Relaxed structures from a DFT study of interstitial O near the interface of amorphous Al2O3 on amorphous InGaZnO4

They can include metastable forms and reference structures, such as a clean host or a free molecule. Learned potentials proposed many of the starting structures, and made any amorphous part.

A periodic cell (Al52Ga20In20O159Zn20), relaxed in r2SCAN:
271
Lattice="11 0 0 0 11 0 0 0 25.6374" pbc="T T T"
O 7.579 9.483 0.225
O 0.288 9.916 0.23
Ga 8.298 3.756 0.314
In 2.57 3.95 0.493
Zn 6.956 0.259 0.682
Zn 3.559 0.547 0.688
O 5.708 7.186 0.658
Ga 5.691 5.3 1.079
O 8.963 5.331 1.101
In 3.579 7.513 1.076
O 1.391 7.718 1.134
In 9.418 9.089 1.051
O 5.847 3.23 1.177
In 10.947 6.143 1.182
O 3.837 5.387 1.312
O 3.084 2.21 1.646
O 9.085 2.664 1.606
Zn 10.989 2.891 1.637
O 3.351 9.81 1.588
O 0.41 0.968 1.734
Zn 1.473 9.646 1.835
O 0.929 4.468 2.188
O 5.829 0.286 2.349
O 9.646 7.544 2.538
O 8.8 10.601 2.454
Ga 5.805 2.118 2.576
O 6.39 5.55 2.867
Zn 8.445 5.813 2.962
Ga 10.374 0.298 3.083
O 4.295 7.693 3.086
Ga 2.842 2.025 3.442
Zn 8.863 2.874 3.509
O 0.408 9.726 3.494
In 4.276 9.874 3.484
O 1.053 6.712 3.709
O 7.169 2.088 3.821
O 4.597 2.676 3.894
Zn 4.984 4.689 3.977
Ga 1.336 4.867 3.981
Ga 10.739 7.981 3.973
O 2.906 0.354 4.144
In 7.379 10.916 4.121
O 9.361 4.55 4.257
Zn 2.875 7.114 4.275
In 6.032 7.315 4.286
O 1.631 3.001 4.372
O 10.111 1.463 4.479
O 6.031 9.38 4.452
O 3.204 5.182 4.573
O 7.928 6.883 4.994
Zn 1.608 10.19 5.037
O 2.961 8.832 5.125
Ga 5.71 2.417 5.507
O 6.17 4.225 5.529
O 8.768 10.053 5.463
Zn 0.129 2.951 5.676
O 10.652 8.122 5.773
O 6.577 0.881 5.931
O 0.852 4.909 5.909
In 8.284 4.977 5.963
O 5.051 6.822 6.114
In 2.792 4.051 6.402
In 9.77 0.538 6.47
O 4.139 2.328 6.597
In 8.661 8.229 6.582
Zn 0.284 6.536 6.742
O 0.827 10.747 6.728
In 3.879 8.293 6.933
O 9.72 2.617 7.017
Zn 2.727 0.933 7.119
O 1.493 2.525 7.189
O 4.13 10.399 7.309
Zn 5.655 5.386 7.352
O 9.398 6.295 7.386
O 1.741 7.687 7.605
In 6.348 10.81 7.658
O 7.426 4.412 7.786
O 7.032 8.8 7.782
Ga 0.815 9.299 7.901
O 4.011 4.508 8.044
O 8.436 0.396 8.124
In 8.086 2.533 8.499
O 6.078 1.858 8.642
Ga 4.417 2.702 8.558
O 10.118 9.041 8.627
In 0.249 3.034 8.824
Zn 8.527 5.499 9.022
O 4.191 8.321 9.041
O 3.325 1.164 9.137
O 5.944 6.112 9.235
Ga 3.871 10.217 9.219
O 1.95 9.763 9.357
O 10.956 1.097 9.552
O 9.424 3.783 9.63
Zn 2.261 7.601 9.568
In 6.309 8.142 9.65
O 5.699 10.372 9.792
O 1.732 3.885 9.986
In 9.367 10.887 9.962
Ga 9.996 7.883 10.135
Zn 1.646 0.503 10.167
O 8.325 7.059 10.21
Ga 4.705 5.271 10.29
O 4.568 3.402 10.375
O 0.505 6.914 10.365
Zn 6.116 1.228 10.549
O 8.072 1.456 10.576
O 3.217 6.394 10.73
Ga 2.907 2.989 11.176
O 9.771 9.349 11.303
In 1.272 5.34 11.578
O 2.21 1.395 11.736
In 9.18 2.8 11.709
O 3.407 9.346 11.831
Zn 7.534 6.26 11.938
Ga 4.249 7.49 11.95
O 5.462 5.91 11.965
O 5.916 8.469 11.951
O 10.955 3.693 12.134
O 5.275 1.192 12.253
O 8.18 4.54 12.38
Zn 5.026 10.303 12.43
O 2.865 4.22 12.514
O 10.193 1.097 12.797
Ga 1.012 1.278 13.116
Ga 9.814 8.896 13.099
O 8.326 7.702 13.204
Ga 2.288 9.083 13.301
Zn 4.38 4.893 13.398
O 0.567 8.232 13.396
O 3.276 7.269 13.464
O 0.627 5.579 13.649
Ga 6.026 2.035 13.665
O 7.884 2.206 13.728
Ga 6.717 8.391 13.765
Al 10.988 3.991 13.873
O 1.535 10.723 13.931
O 5.917 3.843 13.955
Al 7.789 4.082 14.037
O 6.329 10.159 14.056
O 0.997 2.631 14.352
O 9.507 9.895 14.584
Al 0.676 6.956 14.654
In 9.359 1.027 14.786
O 9.487 3.901 14.843
O 7.465 5.568 15.038
O 3.147 9.147 15.041
O 5.733 7.578 15.196
O 4.143 5.656 15.341
Al 3.692 7.461 15.282
O 5.617 1.485 15.397
O 10.234 7.224 15.613
Al 2.091 10.404 15.642
O 3.357 0.891 15.669
O 2.01 6.762 15.741
Al 6.305 10.889 15.664
Al 5.829 5.597 15.836
O 3.023 3.402 15.916
Al 8.671 6.463 16.027
Al 1.316 2.659 16.124
Al 9.849 8.967 16.077
Al 2.516 5.074 16.151
O 7.947 0.226 16.26
O 0.517 9.664 16.348
O 2.037 1.049 16.37
O 10.534 1.915 16.429
Al 4.527 2.577 16.375
O 0.672 4.332 16.422
O 8.186 8.199 16.352
Al 9.801 3.595 16.692
O 5.712 4.004 16.762
O 5.572 9.742 16.767
Al 6.496 8.168 16.915
O 8.081 2.785 17.217
O 8.885 5.138 17.21
O 3.979 7.699 17.288
O 6.586 6.347 17.375
Al 7.237 4.27 17.629
O 2.746 10.217 17.64
Al 7.928 1.137 17.778
Al 4.217 9.353 17.819
O 2.595 5.259 17.914
O 4.242 1.889 17.982
O 1.51 2.569 18.145
Al 0.99 9.599 18.061
Al 2.597 1.073 18.302
Al 2.768 6.928 18.354
O 10.259 3.502 18.544
Al 1.113 4.363 18.509
O 10.182 9.105 18.525
O 6.495 0.537 18.638
O 1.386 7.976 18.571
O 6.727 8.482 18.7
O 9.341 0.821 18.787
Al 10.876 1.825 18.757
O 0.075 5.775 18.843
O 0.889 0.209 18.863
Al 7.181 6.768 19.136
Al 9.433 5.054 19.219
O 7.445 4.721 19.335
O 8.916 6.842 19.346
Al 10.68 7.447 19.264
Al 5.124 1.499 19.495
O 4.548 9.367 19.616
Al 9.486 10.293 19.66
Al 6.386 9.959 19.777
O 3.31 0.883 19.988
O 3.46 6.785 19.976
O 1.82 4.29 20.317
O 5.943 6.384 20.358
O 0.433 1.899 20.521
O 5.984 2.794 20.466
O 7.996 10.162 20.504
Al 4.854 7.768 20.745
Al 0.984 0.184 20.764
Al 6.144 4.62 20.787
O 5.581 0.341 20.882
O 9.764 4.72 20.949
O 2.059 9.738 20.859
Al 2.935 5.479 21.032
O 0.106 7.47 20.991
Al 3.758 10.428 20.994
O 10.445 10.356 21.096
Al 1.301 3.044 21.463
O 6.205 8.779 21.454
O 4.359 4.567 21.619
Al 6.598 1.656 21.828
Al 0.062 5.783 21.81
Al 1.658 8.165 21.772
O 3.638 8.303 22.012
Al 7.589 9.617 22.135
O 1.841 6.299 22.16
O 8.264 2.344 22.254
O 7.179 4.855 22.304
Al 8.866 4.203 22.391
O 2.676 2.469 22.502
O 1.01 0.426 22.573
O 0.449 4.004 22.644
O 3.876 10.948 22.785
Al 4.135 3.375 22.913
Al 10.603 10.226 22.889
O 6.989 0.103 23.014
O 9.052 9.078 23.002
O 5.606 2.403 23.131
O 9.791 5.944 23.096
Al 2.474 0.871 23.321
O 0.75 8.828 23.279
O 5.021 6.444 23.593
Al 4.151 7.92 23.636
Al 6.574 5.762 23.709
Al 9.28 7.462 23.77
Al 5.356 10.835 23.761
Al 8.709 1.731 23.875
O 9.995 0.534 24.197
O 9.314 3.55 24.205
O 7.58 7.163 24.198
Al 0.098 3.955 24.334
O 5.368 9.127 24.261
O 4.056 3.483 24.683
O 2.833 8.052 24.767
O 2.158 0.559 24.984
Al 5.714 2.656 25.022
Al 1.046 8.385 25.015
O 6.689 4.608 25.096
O 5.206 0.82 25.244
O 7.506 1.962 25.182
O 0.993 5.164 25.225
O 10.262 7.663 25.242
Al 6.565 8.223 25.209
O 0.582 2.59 25.342
Al 0.446 0.752 25.5

A periodic cell (Al52Ga20In20O159Zn20, charge +2), relaxed in r2SCAN:
271
Lattice="11 0 0 0 11 0 0 0 25.6374" pbc="T T T"
O 7.571 9.479 0.226
O 0.273 9.909 0.242
Ga 8.29 3.755 0.29
In 2.573 3.946 0.501
Zn 6.936 0.243 0.698
Zn 3.541 0.533 0.675
O 5.701 7.182 0.676
Ga 5.684 5.292 1.093
O 8.96 5.319 1.115
In 3.567 7.505 1.09
O 1.383 7.715 1.148
In 9.405 9.086 1.059
O 5.838 3.226 1.184
In 10.949 6.139 1.182
O 3.83 5.379 1.338
O 3.07 2.195 1.648
O 9.091 2.716 1.625
Zn 0.006 2.882 1.643
O 3.333 9.806 1.598
O 0.385 0.96 1.742
Zn 1.454 9.638 1.851
O 0.92 4.471 2.199
O 5.815 0.29 2.369
O 9.626 7.541 2.548
O 8.77 10.617 2.453
Ga 5.78 2.124 2.588
O 6.37 5.54 2.891
Zn 8.427 5.82 2.975
Ga 10.348 0.295 3.094
O 4.266 7.681 3.109
Ga 2.821 2.02 3.443
Zn 8.838 2.869 3.527
O 0.379 9.723 3.507
In 4.253 9.87 3.493
O 1.014 6.703 3.747
O 7.137 2.104 3.849
O 4.571 2.689 3.907
Zn 4.941 4.697 3.98
Ga 1.306 4.857 3.999
Ga 10.707 7.984 3.994
In 7.342 10.913 4.124
O 2.898 0.358 4.165
O 9.332 4.549 4.264
Zn 2.835 7.114 4.282
In 6.004 7.311 4.309
O 1.608 2.992 4.377
O 10.079 1.467 4.49
O 6 9.373 4.47
O 3.17 5.183 4.607
O 7.901 6.873 5.013
Zn 1.584 10.212 5.04
O 2.92 8.831 5.135
Ga 5.674 2.413 5.516
O 8.736 10.048 5.458
O 6.124 4.234 5.571
Zn 0.11 2.915 5.677
O 10.612 8.113 5.805
O 6.524 0.87 5.939
O 0.813 4.876 5.931
In 8.269 4.969 5.976
O 5.02 6.811 6.144
In 2.76 4.045 6.429
In 9.71 0.54 6.476
O 4.114 2.339 6.632
In 8.615 8.232 6.59
Zn 0.235 6.503 6.745
O 0.759 10.742 6.718
In 3.822 8.279 6.943
O 9.678 2.631 7.036
Zn 2.709 0.906 7.139
O 1.469 2.502 7.206
Zn 5.626 5.364 7.348
O 9.352 6.279 7.409
O 4.07 10.369 7.365
O 1.688 7.646 7.604
In 6.272 10.8 7.663
O 7.386 4.409 7.806
O 6.972 8.79 7.765
Ga 0.73 9.254 7.841
O 8.373 0.397 8.129
O 3.975 4.511 8.106
In 8.035 2.523 8.541
Ga 4.377 2.674 8.592
O 10.04 9.026 8.615
O 6.032 1.838 8.685
In 0.175 3.041 8.788
Zn 8.482 5.496 9.043
O 4.123 8.258 9.056
O 3.287 1.14 9.158
O 5.885 6.094 9.243
O 1.847 9.744 9.301
Ga 3.79 10.148 9.304
O 10.863 1.138 9.582
Zn 2.177 7.585 9.566
In 6.261 8.136 9.624
O 9.378 3.798 9.67
O 5.658 10.317 9.792
O 1.63 3.87 10.019
In 9.301 10.884 9.962
Zn 1.571 0.513 10.062
Ga 9.922 7.892 10.137
Ga 4.575 5.26 10.219
O 8.245 7.063 10.228
O 4.486 3.398 10.409
O 0.421 6.902 10.362
Zn 6.084 1.151 10.576
O 8.024 1.464 10.598
O 3.117 6.38 10.777
Ga 2.831 2.966 11.183
O 9.697 9.355 11.307
O 3.296 9.364 11.55
In 1.126 5.295 11.569
O 2.137 1.355 11.681
In 9.156 2.778 11.752
Ga 4.2 7.478 11.94
O 5.376 5.906 11.96
Zn 7.496 6.274 11.973
O 5.8 8.507 12.039
O 5.2 1.154 12.261
O 10.911 3.648 12.297
O 8.136 4.546 12.382
O 2.803 4.209 12.536
Zn 4.86 10.29 12.486
O 10.112 0.991 12.784
Ga 2.109 9.12 12.949
Ga 0.914 1.243 13.024
Ga 9.712 8.954 13.122
O 8.273 7.726 13.219
Zn 4.399 4.778 13.341
O 0.483 8.255 13.301
O 3.23 7.642 13.495
O 0.618 5.613 13.613
Ga 5.988 1.978 13.667
O 7.84 2.193 13.72
Ga 6.69 8.484 13.775
O 1.598 10.67 13.834
O 5.911 3.804 13.95
Al 7.775 4.068 14.047
O 6.636 10.283 14.047
Al 0.088 4 14.097
O 1.02 2.485 14.32
O 4.226 10.123 14.499
Al 0.673 7.009 14.594
O 9.585 9.898 14.675
In 9.276 1.005 14.799
O 9.444 3.848 14.849
O 7.464 5.594 15.014
O 4.153 5.709 15.22
O 5.727 7.644 15.216
Al 3.724 7.5 15.292
O 3.316 9.356 15.295
O 5.417 1.491 15.388
O 10.27 7.235 15.611
Al 1.932 10.509 15.576
Al 6.206 10.914 15.646
O 2.033 6.845 15.67
O 3.109 3.421 15.813
Al 5.838 5.723 15.812
O 0.713 4.293 16.003
Al 2.474 5.077 16.03
Al 8.697 6.48 15.988
Al 1.44 2.546 16.075
Al 9.893 8.955 16.182
O 7.847 0.317 16.259
O 2.271 1.011 16.296
O 0.599 9.623 16.338
O 10.547 1.892 16.448
Al 4.632 2.771 16.399
O 8.227 8.205 16.357
Al 9.786 3.566 16.663
O 5.753 4.134 16.738
O 5.602 9.749 16.822
Al 6.574 8.226 16.956
O 8.07 2.836 17.246
O 8.934 5.167 17.183
O 3.966 7.68 17.275
O 6.624 6.399 17.377
Al 7.275 4.365 17.614
Al 7.897 1.176 17.79
O 2.518 5.246 17.807
O 2.803 10.208 17.769
O 4.32 1.961 17.923
Al 4.248 9.32 17.862
O 1.56 2.599 18.038
Al 2.675 1.079 18.15
Al 1.077 9.611 18.065
Al 2.757 6.893 18.333
O 10.181 9.111 18.416
O 10.339 3.534 18.473
Al 10.901 1.804 18.633
Al 1.183 4.318 18.629
O 1.39 7.966 18.559
O 6.495 0.553 18.667
O 6.785 8.508 18.734
O 0.879 0.218 18.811
O 9.338 0.835 18.752
O 0.138 5.759 18.891
Al 9.465 5.055 19.207
Al 7.217 6.79 19.161
Al 10.71 7.456 19.231
O 7.481 4.771 19.328
O 8.968 6.854 19.328
Al 5.136 1.541 19.476
Al 9.493 10.3 19.611
O 4.586 9.353 19.65
Al 6.405 9.985 19.805
O 3.354 0.933 19.899
O 3.48 6.747 19.938
O 1.894 4.252 20.331
O 0.46 1.926 20.434
O 5.965 6.405 20.37
O 6.001 2.827 20.46
O 8.024 10.185 20.511
Al 0.992 0.206 20.702
Al 6.16 4.64 20.802
Al 4.864 7.782 20.761
O 2.104 9.775 20.841
O 5.581 0.373 20.891
O 9.774 4.712 20.936
Al 3.787 10.513 20.945
Al 2.966 5.483 21.049
O 0.131 7.489 20.971
O 10.484 10.319 21.034
Al 1.309 3.007 21.473
O 6.217 8.799 21.479
O 4.381 4.586 21.65
Al 6.602 1.676 21.827
Al 0.051 5.779 21.814
Al 1.694 8.203 21.775
O 3.619 8.222 22.023
O 1.813 6.297 22.123
Al 7.611 9.633 22.144
O 8.271 2.347 22.25
O 7.195 4.862 22.31
Al 8.872 4.189 22.391
O 0.998 0.472 22.515
O 2.693 2.461 22.503
O 0.447 3.992 22.633
O 3.876 10.938 22.764
Al 4.144 3.375 22.928
Al 10.617 10.238 22.851
O 7.005 0.117 23.024
O 9.078 9.081 22.985
O 5.615 2.408 23.138
O 9.784 5.958 23.076
Al 2.467 0.853 23.304
O 0.776 8.858 23.269
O 5.029 6.436 23.633
Al 6.587 5.76 23.723
Al 4.148 7.907 23.656
Al 9.277 7.47 23.772
Al 5.358 10.83 23.753
Al 8.694 1.706 23.869
O 10.002 0.527 24.174
O 9.316 3.549 24.202
O 7.583 7.167 24.209
Al 0.105 3.93 24.333
O 5.357 9.124 24.266
O 4.057 3.478 24.695
O 2.821 8.035 24.776
O 2.141 0.527 24.963
Al 5.709 2.644 25.033
Al 1.041 8.392 25.019
O 6.694 4.608 25.109
O 5.202 0.811 25.242
O 7.513 1.961 25.197
O 0.99 5.146 25.225
O 10.267 7.658 25.237
Al 6.554 8.219 25.216
O 0.58 2.57 25.347
Al 0.435 0.737 25.5

A periodic cell (Al52Ga20In20O159Zn20, charge +2), relaxed in r2SCAN:
271
Lattice="11 0 0 0 11 0 0 0 25.6374" pbc="T T T"
Ga 8.308 3.765 0.322
O 7.588 9.494 0.254
O 0.291 9.939 0.286
In 2.595 3.974 0.487
Zn 6.954 0.267 0.685
Zn 3.561 0.546 0.678
O 5.716 7.206 0.693
Ga 5.713 5.319 1.089
O 8.976 5.348 1.104
In 3.584 7.517 1.108
In 9.42 9.104 1.091
O 5.885 3.247 1.193
In 10.947 6.169 1.167
O 1.399 7.732 1.172
O 3.859 5.386 1.367
O 3.099 2.226 1.623
O 9.083 2.683 1.637
O 3.352 9.821 1.599
Zn 10.989 2.927 1.653
O 0.424 1.006 1.78
Zn 1.476 9.649 1.881
O 0.91 4.518 2.211
O 5.843 0.301 2.371
O 8.799 10.614 2.515
Ga 5.794 2.131 2.581
O 9.64 7.567 2.601
O 6.396 5.582 2.9
Zn 8.451 5.83 2.948
Ga 10.371 0.336 3.109
O 4.266 7.718 3.136
Ga 2.827 2.049 3.407
Zn 8.813 2.893 3.518
O 0.403 9.761 3.545
In 4.298 9.904 3.476
O 1.04 6.771 3.82
O 7.123 2.109 3.888
O 4.573 2.719 3.877
Zn 4.934 4.725 3.941
Ga 1.326 4.916 3.98
Ga 10.723 8.036 4.043
O 2.93 0.386 4.119
In 7.371 10.929 4.165
O 9.295 4.566 4.286
In 6.014 7.338 4.313
O 1.644 3.029 4.373
Zn 2.859 7.183 4.358
O 10.071 1.475 4.53
O 6.022 9.399 4.488
O 3.177 5.231 4.606
Zn 1.638 10.28 5.029
O 7.893 6.941 5.086
O 2.973 8.906 5.217
Ga 5.682 2.425 5.471
O 8.732 10.067 5.546
Zn 0.049 2.95 5.602
O 6.083 4.254 5.559
O 0.775 4.868 5.89
O 10.66 8.177 5.88
O 6.479 0.869 5.973
In 8.196 5.008 5.965
O 5.037 6.88 6.17
In 2.725 4.008 6.337
In 9.734 0.537 6.552
O 4.075 2.303 6.572
Zn 0.204 6.47 6.713
In 8.602 8.264 6.667
O 0.813 10.751 6.741
O 9.649 2.619 7.042
In 3.856 8.319 7.013
Zn 2.62 0.907 7.217
O 1.412 2.512 7.159
Zn 5.579 5.388 7.333
O 9.344 6.296 7.415
O 1.737 7.581 7.587
O 4.026 10.409 7.582
Ga 0.706 9.15 7.692
In 6.207 10.849 7.73
O 7.367 4.415 7.801
O 6.931 8.861 7.887
O 3.908 4.52 8.047
O 8.302 0.42 8.181
Ga 4.375 2.736 8.436
In 8.008 2.556 8.515
O 10.021 9.02 8.506
O 5.989 1.886 8.661
In 0.117 3.011 8.721
Zn 8.488 5.482 9.027
O 3.149 1.403 9.202
O 5.849 6.05 9.245
O 4.135 8.206 9.181
O 1.832 9.642 9.295
O 10.77 1.085 9.469
Zn 2.141 7.469 9.534
Ga 3.734 10.043 9.486
O 9.38 3.793 9.673
In 6.271 8.057 9.682
O 1.562 3.873 9.991
Ga 9.887 7.928 10.02
O 5.502 10.47 10.03
In 9.158 10.963 10.045
Zn 1.302 0.232 10.127
Ga 4.561 5.237 10.242
O 0.337 6.874 10.249
O 8.242 7.064 10.194
O 4.449 3.382 10.408
Zn 5.942 1.419 10.575
O 7.907 1.56 10.634
Ga 2.735 2.622 10.659
O 3.015 6.253 10.823
O 9.747 9.374 11.228
In 0.972 5.301 11.447
O 1.955 1.254 11.571
O 3.378 9.376 11.706
In 9.12 2.845 11.761
O 5.333 5.897 11.922
Ga 4.165 7.487 11.891
O 5.884 8.411 11.94
Zn 7.521 6.298 11.95
O 5.166 1.26 12.315
O 10.862 3.752 12.29
Zn 5.112 10.301 12.251
O 8.079 4.567 12.381
O 10.082 1.064 12.725
O 3.315 3.527 12.699
Ga 9.824 8.901 13.03
Ga 0.899 1.21 13.055
O 8.299 7.76 13.15
O 0.592 8.223 13.265
Ga 2.331 9.151 13.287
O 3.584 2.472 13.353
Zn 4.55 5.044 13.475
O 3.308 7.409 13.481
O 0.999 5.504 13.571
Ga 5.949 2.078 13.762
O 7.817 2.215 13.759
Ga 6.7 8.437 13.764
O 1.516 10.719 13.922
O 6.273 10.208 14.014
O 5.944 3.876 14.054
Al 0.125 4.021 14.085
Al 7.785 4.115 14.066
O 1.07 2.531 14.264
Al 0.775 6.947 14.513
O 9.54 9.903 14.52
In 9.297 1.025 14.767
O 9.473 3.929 14.814
O 7.477 5.633 15.031
O 3.178 9.273 15.06
O 5.781 7.641 15.226
O 4.176 5.726 15.311
Al 3.697 7.556 15.332
O 5.369 1.464 15.427
O 10.272 7.184 15.41
O 2.022 6.816 15.708
Al 1.997 10.428 15.684
Al 6.202 10.918 15.654
O 3.109 3.426 15.82
Al 5.869 5.745 15.89
O 0.705 4.29 15.997
Al 8.74 6.458 15.986
Al 9.916 8.923 15.953
Al 1.42 2.526 16.054
Al 2.467 5.081 16.067
O 7.853 0.279 16.203
O 2.267 1.015 16.294
O 10.541 1.904 16.343
Al 4.629 2.787 16.447
O 8.305 8.205 16.353
O 0.499 9.636 16.372
Al 9.818 3.575 16.647
O 5.77 4.138 16.802
O 5.58 9.74 16.791
Al 6.629 8.252 16.958
O 8.094 2.802 17.195
O 8.95 5.154 17.18
O 3.975 7.671 17.277
O 6.661 6.438 17.401
Al 7.318 4.316 17.643
O 2.756 10.161 17.656
Al 7.926 1.144 17.76
O 2.534 5.228 17.835
Al 4.228 9.313 17.849
O 4.301 1.964 17.948
O 1.54 2.601 18.035
Al 2.647 1.064 18.148
Al 0.998 9.584 18.106
Al 2.77 6.885 18.349
O 10.33 3.515 18.476
O 6.506 0.555 18.639
O 1.408 7.948 18.572
O 10.243 9.107 18.631
O 9.364 0.822 18.735
Al 10.917 1.812 18.704
Al 1.193 4.319 18.664
O 6.839 8.548 18.726
O 0.918 0.231 18.828
O 0.146 5.749 18.905
Al 9.486 5.051 19.243
Al 7.248 6.816 19.167
O 7.514 4.738 19.343
Al 10.73 7.448 19.308
O 8.982 6.835 19.356
Al 5.138 1.53 19.484
O 4.588 9.347 19.628
Al 9.501 10.322 19.681
Al 6.415 9.993 19.809
O 3.353 0.889 19.889
O 3.499 6.744 19.953
O 1.92 4.25 20.354
O 5.991 6.406 20.355
O 0.484 1.94 20.463
O 6.013 2.816 20.464
O 8.015 10.239 20.543
Al 1.015 0.213 20.735
Al 6.183 4.638 20.8
Al 4.879 7.774 20.762
O 5.584 0.366 20.883
O 2.094 9.764 20.858
O 9.811 4.707 20.968
O 0.142 7.481 21.034
Al 3.787 10.48 20.96
Al 2.986 5.489 21.076
O 10.474 10.405 21.103
Al 1.337 3.016 21.505
O 6.237 8.797 21.461
O 4.416 4.594 21.649
Al 6.622 1.67 21.833
Al 1.694 8.191 21.802
Al 0.09 5.79 21.853
O 3.647 8.258 22.025
O 1.864 6.294 22.176
Al 7.617 9.638 22.159
O 8.289 2.353 22.265
O 7.215 4.874 22.314
Al 8.889 4.201 22.408
O 1.034 0.497 22.543
O 2.732 2.473 22.515
O 0.484 3.999 22.665
O 3.893 10.944 22.774
Al 4.178 3.393 22.931
Al 10.636 10.269 22.89
O 7.003 0.119 23.029
O 9.088 9.097 23.008
O 5.64 2.416 23.143
O 9.814 5.956 23.12
Al 2.5 0.872 23.324
O 0.794 8.885 23.302
O 5.048 6.453 23.634
Al 6.605 5.778 23.723
Al 4.163 7.92 23.662
Al 9.299 7.483 23.785
Al 5.369 10.841 23.764
Al 8.727 1.735 23.887
O 10.029 0.552 24.208
O 9.335 3.557 24.221
O 7.601 7.183 24.219
O 5.378 9.137 24.275
Al 0.117 3.958 24.352
O 4.092 3.507 24.699
O 2.843 8.052 24.796
O 2.157 0.55 24.981
Al 5.738 2.665 25.033
Al 1.064 8.424 25.043
O 6.714 4.625 25.112
O 5.216 0.83 25.25
O 7.526 1.968 25.198
O 1.015 5.174 25.236
Al 6.574 8.234 25.228
O 10.282 7.692 25.259
O 0.6 2.604 25.377
Al 0.459 0.769 25.531
